Relaxed surfaces of La2Pd17 (R-3m)

Miller indices refer to the conventional cell with roughly a = 9.2 Å, c = 13.4 Å. A slab's termination, or an adsorbate's site, needn't be the most stable one. Unless it was free, the lattice is the bulk crystal's, which may come from another functional.

A (11-20) slab (6 La and 51 Pd atoms), relaxed in r2SCAN with the first 19 atoms held:
57
Lattice="6.9289 0 0 1.7866 10.257 0 0 0 27.9826" pbc="T T F"
Pd 1.37 1.559 12.393
La 4.918 1.711 12.393
Pd 6.944 4.095 12.393
Pd 4.358 5.128 12.393
Pd 1.771 6.162 12.393
La 3.797 8.546 12.393
Pd 7.346 8.698 12.393
Pd 2.709 3.586 13.768
Pd 6.007 6.671 13.768
Pd 0 0 14.214
Pd 2.581 0.972 14.649
Pd 6.135 9.285 14.649
Pd 0.447 2.564 14.679
Pd 5.241 4.157 14.709
Pd 3.474 6.1 14.709
Pd 1.34 7.693 14.679
Pd 0.893 5.128 15.144
Pd 5.113 1.543 15.59
Pd 3.602 8.714 15.59
Pd 3.464 0 7.693
Pd 6.563 3.49 7.745
Pd 2.152 6.767 7.745
Pd 0.902 1.022 8.006
Pd 7.813 9.235 8.006
La 2.887 3.278 8.191
La 5.829 6.979 8.191
Pd 5.164 1.503 9.02
Pd 3.552 8.754 9.02
Pd 0.893 5.128 9.514
Pd 5.22 4.134 9.999
Pd 3.495 6.123 9.999
Pd 2.622 0.983 10.145
Pd 6.094 9.274 10.145
Pd 7.33 2.574 10.156
Pd 1.386 7.683 10.156
Pd 0 0 10.632
Pd 2.662 3.641 11.052
Pd 6.053 6.616 11.052
Pd 0.878 1.041 16.878
La 2.898 3.444 16.861
La 5.817 6.813 16.861
Pd 7.837 9.216 16.878
Pd 3.464 0 16.98
Pd 6.447 3.555 16.979
Pd 2.268 6.702 16.979
Pd 4.949 1.721 18.483
Pd 3.766 8.536 18.483
Pd 0.893 5.128 18.848
Pd 0 0 19.266
Pd 2.47 0.854 19.284
Pd 0.452 2.555 19.28
Pd 5.344 4.277 19.269
Pd 3.371 5.98 19.269
Pd 8.264 7.702 19.28
Pd 6.246 9.403 19.284
Pd 2.917 3.407 19.638
Pd 5.798 6.85 19.638

A (11-20) slab (6 La and 51 Pd atoms), relaxed in r2SCAN with the first 22 atoms held:
57
Lattice="6.9289 0 0 1.7866 10.257 0 0 0 29.3581" pbc="T T F"
Pd 5.113 1.543 12.393
Pd 3.602 8.714 12.393
Pd 0.893 5.128 12.839
Pd 2.581 0.972 13.333
Pd 0.447 2.564 13.303
Pd 5.241 4.157 13.274
Pd 3.474 6.1 13.274
Pd 1.34 7.693 13.303
Pd 6.135 9.285 13.333
Pd 0 0 13.768
Pd 2.709 3.586 14.214
Pd 6.007 6.671 14.214
Pd 1.37 1.559 15.59
La 4.918 1.711 15.59
Pd 6.944 4.095 15.59
Pd 4.358 5.128 15.59
Pd 1.771 6.162 15.59
La 3.797 8.546 15.59
Pd 7.346 8.698 15.59
Pd 2.709 3.586 16.965
Pd 6.007 6.671 16.965
Pd 0 0 17.411
Pd 2.999 3.448 8.373
Pd 2.431 0.859 8.692
Pd 0.459 2.574 8.705
Pd 8.599 10.253 8.657
Pd 5.42 4.395 8.774
Pd 3.468 6.088 8.779
Pd 8.152 7.641 8.759
Pd 6.124 9.273 8.761
Pd 0.98 5.096 9.301
Pd 4.923 1.737 9.45
Pd 3.602 8.644 9.615
La 5.796 6.831 10.936
Pd 3.458 0.027 11.006
Pd 6.434 3.526 11.016
Pd 2.274 6.714 11.034
Pd 0.862 1.024 11.084
La 2.913 3.426 11.137
Pd 7.818 9.212 11.092
Pd 2.569 0.948 17.845
Pd 7.34 2.58 17.839
Pd 1.376 7.691 17.846
Pd 6.089 9.279 17.851
Pd 5.246 4.18 17.969
Pd 3.476 6.117 18.003
Pd 0.9 5.125 18.44
Pd 5.081 1.547 18.788
Pd 3.552 8.743 19.019
La 5.84 6.988 19.834
La 2.894 3.253 19.876
Pd 0.895 1.03 20.025
Pd 7.796 9.26 20.018
Pd 6.522 3.503 20.232
Pd 3.456 0.064 20.308
Pd 2.099 6.76 20.253
Pd 5.52 1.329 21.435

A (10-11) slab (8 La and 68 Pd atoms), relaxed in r2SCAN:
76
Lattice="6.9289 0 0 1.7866 13.7421 0 0 0 29.2921" pbc="T T F"
Pd 1.239 7.18 7.82
Pd 5.338 1.492 8.876
Pd 2.231 5.017 8.871
Pd 6.159 8.451 8.87
Pd 3.074 11.971 8.873
Pd 2.653 0.547 9.2
Pd 0.91 2.53 9.204
La 5.873 5.148 9.232
Pd 3.544 7.43 9.181
Pd 1.77 9.443 9.178
La 6.708 11.992 9.292
Pd 3.525 3.058 10.083
Pd 4.375 9.968 10.095
Pd 0.026 0.021 10.505
Pd 0.911 6.885 10.553
Pd 4.339 0.8 11.241
Pd 6.047 2.804 11.219
Pd 1.373 4.179 11.241
Pd 3.577 5.617 11.217
Pd 5.221 7.676 11.226
Pd 6.922 9.679 11.235
Pd 2.229 11.077 11.225
Pd 4.437 12.506 11.241
Pd 1.739 1.525 11.946
Pd 2.656 8.421 11.95
Pd 6.126 5.372 12.304
Pd 7.009 12.252 12.339
Pd 5.977 1.017 13.317
Pd 1.775 5.806 13.291
Pd 6.874 7.87 13.303
Pd 2.659 12.66 13.333
La 3.798 3.337 13.474
La 4.692 10.207 13.467
Pd 7.33 3.44 13.606
Pd 4.352 6.819 13.593
Pd 8.225 10.293 13.593
Pd 5.239 13.71 13.607
Pd 1.339 1.186 14.646
Pd 2.234 8.039 14.646
Pd 6.15 2.407 15.699
Pd 3.172 5.785 15.686
Pd 7.05 9.257 15.685
Pd 4.064 12.674 15.699
La 6.704 5.888 15.818
La 7.597 12.76 15.825
Pd 3.628 1.356 15.989
Pd 1.798 3.419 16.001
Pd 4.525 8.208 15.975
Pd 2.701 10.308 15.959
Pd 4.376 3.854 16.988
Pd 5.28 10.715 16.954
Pd 0.917 0.804 17.342
Pd 1.834 7.7 17.346
Pd 5.281 1.549 18.066
Pd 6.926 3.608 18.076
Pd 2.2 5.047 18.051
Pd 4.455 6.421 18.073
Pd 6.164 8.425 18.051
Pd 7.852 10.461 18.051
Pd 3.131 11.89 18.067
Pd 5.367 13.288 18.057
Pd 2.663 2.34 18.739
Pd 3.547 9.204 18.787
Pd 6.977 6.167 19.209
Pd 7.914 12.999 19.197
La 5.581 10.975 20.001
Pd 6.958 1.795 20.111
La 4.63 4.077 20.06
Pd 2.663 6.695 20.088
Pd 7.849 8.678 20.092
Pd 3.589 13.524 20.114
Pd 4.343 0.774 20.423
Pd 1.342 4.208 20.421
Pd 5.164 7.733 20.416
Pd 2.286 10.996 20.419
Pd 2.334 2.045 21.472

A (0001) slab (6 La and 51 Pd atoms), relaxed in r2SCAN with the first 19 atoms held:
57
Lattice="9.1454 0 0 -4.5727 7.9202 0 0 0 27.7455" pbc="T T F"
Pd 0 5.28 12.307
Pd 2.256 1.303 13.025
Pd 6.889 1.303 13.025
Pd 4.573 5.315 13.025
Pd 4.573 0 13.194
Pd -2.286 3.96 13.194
Pd 2.286 3.96 13.194
Pd 0 2.605 13.362
Pd -2.316 6.617 13.362
Pd 2.316 6.617 13.362
Pd 4.573 2.64 14.081
La 0 0 15.439
Pd 3.197 0.257 15.437
Pd 5.948 0.257 15.437
Pd 1.822 2.64 15.437
Pd 7.324 2.64 15.437
Pd 3.197 5.023 15.437
Pd 5.948 5.023 15.437
La 0 5.28 15.435
Pd 0 0 8.33
Pd 0 2.664 8.611
Pd -2.266 6.588 8.611
Pd 2.266 6.588 8.611
Pd 4.573 0.056 8.671
Pd 2.335 3.932 8.671
Pd 6.811 3.932 8.671
Pd 2.297 1.326 8.944
Pd 6.848 1.326 8.944
Pd 4.573 5.267 8.944
Pd 0 5.28 9.564
La 4.573 2.64 10.86
Pd -1.341 2.907 10.968
Pd 1.341 2.907 10.968
Pd -2.726 5.305 10.968
Pd 2.726 5.305 10.968
Pd -1.385 7.628 10.968
Pd 1.385 7.628 10.968
La 0 0 11.086
Pd 4.573 2.64 16.764
Pd 0 2.67 17.488
Pd -2.26 6.585 17.488
Pd 2.26 6.585 17.488
Pd 2.23 1.288 17.7
Pd 6.915 1.288 17.7
Pd 4.573 5.345 17.7
Pd -2.269 3.97 17.833
Pd 2.269 3.97 17.833
Pd 0 7.9 17.833
Pd 0 0 18.977
La 4.573 2.64 19.597
La 0 5.28 19.553
Pd -1.363 2.448 19.935
Pd 1.363 2.448 19.935
Pd -3.134 5.516 19.935
Pd 3.134 5.516 19.935
Pd -1.772 7.876 19.935
Pd 1.772 7.876 19.935

A (01-12) slab (8 La and 68 Pd atoms), relaxed in r2SCAN:
76
Lattice="6.9289 0 0 0 18.2908 0 0 0 25.897" pbc="T T F"
Pd 3.551 9.142 7.857
Pd 6.9 12.326 7.96
Pd 0.047 15.236 7.98
Pd 4.394 16.353 8.844
Pd 4.397 1.893 8.924
Pd 6.072 9.179 8.936
Pd 6.378 18.234 8.91
Pd 4.243 6.92 9.001
Pd 4.243 11.381 8.957
Pd 1.699 10.538 9.167
Pd 1.792 7.825 9.316
Pd 5.293 4.513 9.388
Pd 5.235 13.788 9.419
Pd 1.866 16.857 9.361
Pd 1.933 1.239 9.479
La 1.974 13.685 9.593
La 2.017 4.611 9.792
Pd 6.594 2.363 10.25
Pd 6.531 6.754 10.257
Pd 6.48 11.487 10.402
Pd 6.497 15.963 10.418
La 3.984 9.158 11.2
La 4.088 0 11.273
Pd 0.497 9.13 11.313
Pd 4.219 3.132 11.384
Pd 4.128 15.201 11.365
Pd 0.421 0.023 11.47
Pd 4.328 5.916 11.53
Pd 4.288 12.381 11.534
Pd 6.901 4.568 11.896
Pd 1.71 6.884 11.93
Pd 1.733 11.383 11.921
Pd 6.926 13.709 11.931
Pd 1.693 2.255 11.973
Pd 1.669 16.066 11.995
Pd 6.036 1.898 12.948
Pd 2.571 4.558 12.948
Pd 6.036 7.492 12.948
Pd 6.036 10.791 12.948
Pd 2.571 13.74 12.948
Pd 6.036 16.388 12.948
Pd 3.45 2.255 13.924
Pd 3.473 16.066 13.902
Pd 5.17 4.568 14.001
Pd 3.432 6.884 13.967
Pd 3.41 11.383 13.976
Pd 5.145 13.709 13.966
Pd 4.721 0.023 14.427
Pd 0.815 5.916 14.367
Pd 0.854 12.381 14.363
Pd 0.923 3.132 14.513
Pd 1.014 15.201 14.532
La 1.055 0 14.624
Pd 4.645 9.13 14.584
La 1.158 9.158 14.697
Pd 5.591 11.487 15.495
Pd 5.574 15.963 15.479
Pd 5.477 2.363 15.647
Pd 5.54 6.754 15.64
La 3.125 4.611 16.105
La 3.168 13.685 16.304
Pd 3.209 1.239 16.418
Pd 6.778 4.513 16.509
Pd 6.836 13.788 16.478
Pd 3.277 16.857 16.535
Pd 3.351 7.825 16.581
Pd 3.444 10.538 16.73
Pd 0.899 6.92 16.896
Pd 0.9 11.381 16.94
Pd 0.746 1.893 16.973
Pd 5.999 9.179 16.961
Pd 5.693 18.234 16.987
Pd 0.748 16.353 17.053
Pd 5.171 12.326 17.937
Pd 5.095 15.236 17.917
Pd 1.591 9.142 18.04

A (21-31) slab (8 La and 68 Pd atoms), relaxed in r2SCAN with the first 28 atoms held:
76
Lattice="6.9289 0 0 2.68 16.0506 0 0 0 27.0315" pbc="T T F"
Pd 7.793 15.316 11.324
Pd 3.474 3.885 11.778
Pd 0.893 2.829 11.918
Pd 8.731 12.455 11.909
Pd 1.34 5.42 12.203
Pd 6.144 13.445 12.203
Pd 1.787 8.01 12.488
Pd 3.558 14.436 12.498
Pd 6.135 6.955 12.628
Pd 4.496 11.574 13.082
La 2.904 0.671 13.177
Pd 6.452 0.816 13.22
Pd 4.367 8.818 13.182
Pd 3.602 6.14 13.367
Pd 2.233 10.336 13.664
Pd 7.793 14.532 13.961
Pd 2.263 3.805 14.108
Pd 7.028 11.854 14.147
La 5.811 3.95 14.152
Pd 6.9 9.097 14.246
Pd 5.261 13.717 14.7
Pd 7.837 6.236 14.831
Pd 2.68 12.661 14.84
Pd 5.251 7.226 15.125
Pd 3.127 15.252 15.125
Pd 0.893 1.792 15.41
Pd 2.665 8.217 15.42
Pd 5.241 0.736 15.55
Pd 1.701 6.627 8.013
Pd 1.042 0.285 8.284
Pd 6.23 8.135 8.305
Pd 6.297 5.368 8.453
La 4.979 0.407 8.722
Pd 6.655 10.837 8.662
Pd 4.27 9.784 8.84
Pd 6.843 2.654 9.144
Pd 1.758 9.017 9.094
Pd 4.312 3.759 9.159
Pd 2.256 11.592 9.219
Pd 1.771 4.521 9.675
Pd 7.178 13.244 9.681
Pd 2.789 14.129 9.728
Pd 2.657 1.832 9.953
La 3.899 6.895 10.207
Pd 4.702 12.226 10.225
Pd 5.303 15.063 10.173
Pd 7.375 6.998 10.336
Pd 0.504 0.489 10.819
Pd 5.956 4.691 11.062
Pd 5.183 2.021 11.225
Pd 3.177 10.064 11.201
La 6.706 10.105 11.334
Pd 3.535 5.401 15.96
La 4.7 10.553 15.983
Pd 3.539 2.615 16.105
Pd 8.229 10.598 16.115
Pd 5.427 15.979 16.27
Pd 1.272 4.125 16.516
Pd 3.962 13.724 17.033
Pd 6.073 5.586 17.137
Pd 6.716 8.425 17.087
La 7.5 13.783 17.069
Pd 6.059 2.764 17.389
Pd 0.02 0.064 17.633
Pd 1.672 6.532 17.636
Pd 4.22 7.42 17.647
Pd 2.236 9.078 18.109
Pd 2.775 11.683 18.14
Pd 4.388 0.856 18.156
Pd 1.856 1.954 18.181
Pd 7.19 10.861 18.476
La 3.737 4.231 18.581
Pd 4.781 9.828 18.653
Pd 5.248 12.52 18.916
Pd 5.093 15.258 18.866
Pd 7.649 4.322 19.047

A (02-21) slab (6 La and 51 Pd atoms), relaxed in r2SCAN with the first 19 atoms held:
57
Lattice="9.1454 0 0 -4.5727 9.3535 0 0 0 26.3735" pbc="T T F"
La 4.573 7.861 11.619
Pd -1.376 7.79 11.867
Pd 1.376 7.79 11.867
Pd 4.573 0.662 12.253
Pd -2.286 5.338 12.253
Pd 2.286 5.338 12.253
Pd 3.197 2.887 12.639
Pd 5.948 2.887 12.639
La 0 2.816 12.886
Pd 2.256 0.456 13.55
Pd 6.889 0.456 13.55
Pd 4.573 5.118 13.6
Pd 0 5.817 13.77
Pd -2.751 7.118 14.152
Pd 2.751 7.118 14.152
Pd 0 8.419 14.535
Pd 4.573 9.118 14.705
Pd 2.316 4.427 14.754
Pd 6.829 4.427 14.754
Pd 3.262 4.202 8.215
Pd 5.883 4.202 8.215
La 0 4.162 8.31
Pd 2.441 1.677 8.382
Pd 6.705 1.677 8.382
Pd 4.573 6.491 8.451
Pd -3.166 8.637 9.021
Pd 3.166 8.637 9.021
La 0 8.733 9.357
Pd 0 1.572 9.617
Pd -2.205 6.236 9.652
Pd 2.205 6.236 9.652
Pd 4.573 2.275 9.984
Pd 1.872 3.528 10.338
Pd 7.274 3.528 10.338
Pd 4.573 4.898 10.754
Pd 0 5.55 10.921
Pd 2.23 0.913 10.966
Pd 6.916 0.913 10.966
La 4.573 2.016 15.419
Pd 1.39 2.015 15.586
Pd 7.755 2.015 15.586
Pd 0 4.263 16.014
Pd -2.238 8.931 16.029
Pd 2.238 8.931 16.029
Pd -1.375 6.45 16.465
Pd 1.375 6.45 16.465
La 4.573 6.31 16.643
Pd 2.313 3.979 17.372
Pd 6.832 3.979 17.372
Pd 0 8.79 17.481
Pd 4.573 9.32 17.478
Pd 0 2.574 18.007
Pd 4.573 2.852 18.049
Pd 2.433 1.302 18.054
Pd 6.713 1.302 18.054
Pd -2.483 7.925 18.429
Pd 2.483 7.925 18.429

A (12-32) slab (8 La and 68 Pd atoms), relaxed in r2SCAN with the first 30 atoms held:
76
Lattice="10.4114 0 0 1.189 11.412 0 0 0 26.329" pbc="T T F"
Pd 2.397 11.286 11.089
Pd 6.606 6.942 11.34
Pd 6.374 4.076 11.373
Pd 1.4 6.894 11.376
Pd 3.997 5.995 11.645
Pd 1.771 4.312 11.689
La 7.735 10.052 11.734
Pd 10.411 2.205 11.911
Pd 2.603 1.832 12.19
Pd 7.809 1.832 12.19
Pd 5.206 1.46 12.468
La 9.071 5.025 12.645
Pd 2.397 9.081 12.734
Pd 4.624 10.765 12.69
Pd 10.2 8.135 13.039
Pd 4.994 8.183 13.003
Pd 10.432 11.001 13.006
Pd 3.997 3.79 13.29
Pd 5.8 5.706 13.557
Pd 7.603 7.622 13.824
Pd 1.169 0.411 14.108
Pd 6.606 3.229 14.111
Pd 1.4 3.277 14.075
Pd 6.976 0.647 14.424
Pd 9.203 2.331 14.38
La 2.529 6.387 14.47
Pd 6.395 9.952 14.647
Pd 3.792 9.58 14.925
Pd 8.998 9.58 14.925
Pd 1.189 9.207 15.203
Pd 4.396 1.687 8.164
Pd 3.711 11.126 8.297
Pd 1.288 10.273 8.543
Pd 6.362 10.512 8.574
Pd 6.248 3.494 8.706
Pd 0.823 7.609 8.821
Pd 6.93 8.024 8.986
Pd 8.928 9.877 9.087
Pd 5.213 5.886 9.242
La 1.405 2.341 9.268
Pd 2.59 5.578 9.331
Pd 7.824 5.501 9.391
Pd 10.409 5.091 9.796
Pd 6.548 1.097 9.873
Pd 8.64 3.061 9.952
La 3.837 8.64 9.998
Pd 9.143 0.489 10.205
Pd 3.979 3.373 10.29
Pd 3.91 0.437 10.403
Pd 9.141 7.463 10.571
Pd 10.94 9.392 10.862
La 3.832 1.33 15.381
Pd 9.808 7.088 15.433
Pd 7.598 5.437 15.496
Pd 4.984 4.486 15.749
Pd 10.167 4.531 15.691
Pd 5.224 7.354 15.719
Pd 9.182 0.128 16.089
Pd 0.653 2.03 16.225
Pd 2.424 4.009 16.493
Pd 7.585 8.095 16.793
Pd 7.794 10.902 16.874
Pd 2.617 10.99 16.959
La 7.699 2.777 17.057
Pd 2.907 8.353 17.135
Pd 5.27 9.81 17.168
Pd 1.158 6.323 17.358
Pd 3.762 5.979 17.646
La 10.253 9.076 17.735
Pd 6.332 5.68 17.833
Pd 8.972 5.87 17.782
Pd 4.739 0.861 17.999
Pd 4.61 3.469 18.122
Pd 2.325 1.879 18.258
Pd 10.688 3.807 18.258
Pd 10.029 1.125 18.445

A (10-10) slab (8 La and 68 Pd atoms), relaxed in r2SCAN:
76
Lattice="9.1454 0 0 0 13.4598 0 0 0 26.2348" pbc="T T F"
Pd 6.596 1.983 7.942
Pd 2.491 6.857 7.924
Pd 2.52 1.98 7.996
Pd 0.004 2.47 9.043
Pd 7.189 4.474 9.034
Pd 1.965 4.483 9.09
Pd 9.138 6.476 9.116
Pd 1.368 8.932 9.144
Pd 9.136 11.177 9.144
Pd 4.567 3.132 9.337
Pd 4.525 5.765 9.343
Pd 7.825 0.023 9.372
La 4.541 0.16 9.417
La 4.455 8.747 9.385
Pd 7.779 8.906 9.385
Pd 1.331 0.003 9.451
Pd 6.768 11.18 10.287
Pd 6.834 6.721 10.359
Pd 2.331 11.102 10.38
Pd 6.923 2.272 10.503
Pd 2.213 2.288 10.57
Pd 2.201 6.803 10.553
Pd 5.939 4.462 11.596
La 9.133 4.488 11.6
Pd 3.161 4.466 11.709
Pd 4.574 11.416 11.725
Pd 0.005 1.322 11.838
Pd 4.574 6.739 11.839
Pd 6.049 8.996 11.831
Pd 0.006 12.077 11.776
Pd 6.495 13.449 11.754
Pd 2.635 13.452 11.832
Pd 4.567 2.021 11.889
La 0.07 8.98 11.897
Pd 3.238 9.023 12.057
Pd 6.918 6.619 13.005
Pd 6.842 2.367 13.111
Pd 2.269 6.606 13.124
Pd 6.869 11.2 13.072
Pd 2.345 2.354 13.23
Pd 2.296 11.233 13.162
Pd 7.811 13.41 14.177
Pd 9.14 6.952 14.346
La 4.643 13.453 14.338
Pd 0.001 2.234 14.396
Pd 4.578 7.652 14.397
Pd 7.208 8.981 14.402
Pd 1.476 13.437 14.404
Pd 7.734 4.507 14.526
Pd 1.922 8.984 14.481
Pd 4.579 10.356 14.459
Pd 0.001 11.017 14.51
Pd 1.366 4.511 14.639
La 4.561 4.485 14.635
Pd 6.774 2.171 15.682
Pd 2.35 6.701 15.732
Pd 6.786 6.685 15.665
Pd 2.261 2.252 15.876
Pd 2.196 11.253 15.948
Pd 6.904 11.331 15.854
Pd 3.206 0.067 16.849
La 9.028 0.227 16.85
La 9.114 8.813 16.818
Pd 5.904 8.97 16.784
Pd 9.097 3.208 16.892
Pd 9.139 5.841 16.898
Pd 3.252 8.95 16.863
Pd 5.941 0.041 17.091
Pd 4.565 2.498 17.119
Pd 6.538 4.49 17.145
Pd 4.563 11.256 17.091
Pd 2.616 4.499 17.201
Pd 4.577 6.503 17.192
Pd 7.093 6.993 18.238
Pd 7.064 2.116 18.311
Pd 2.024 6.99 18.293
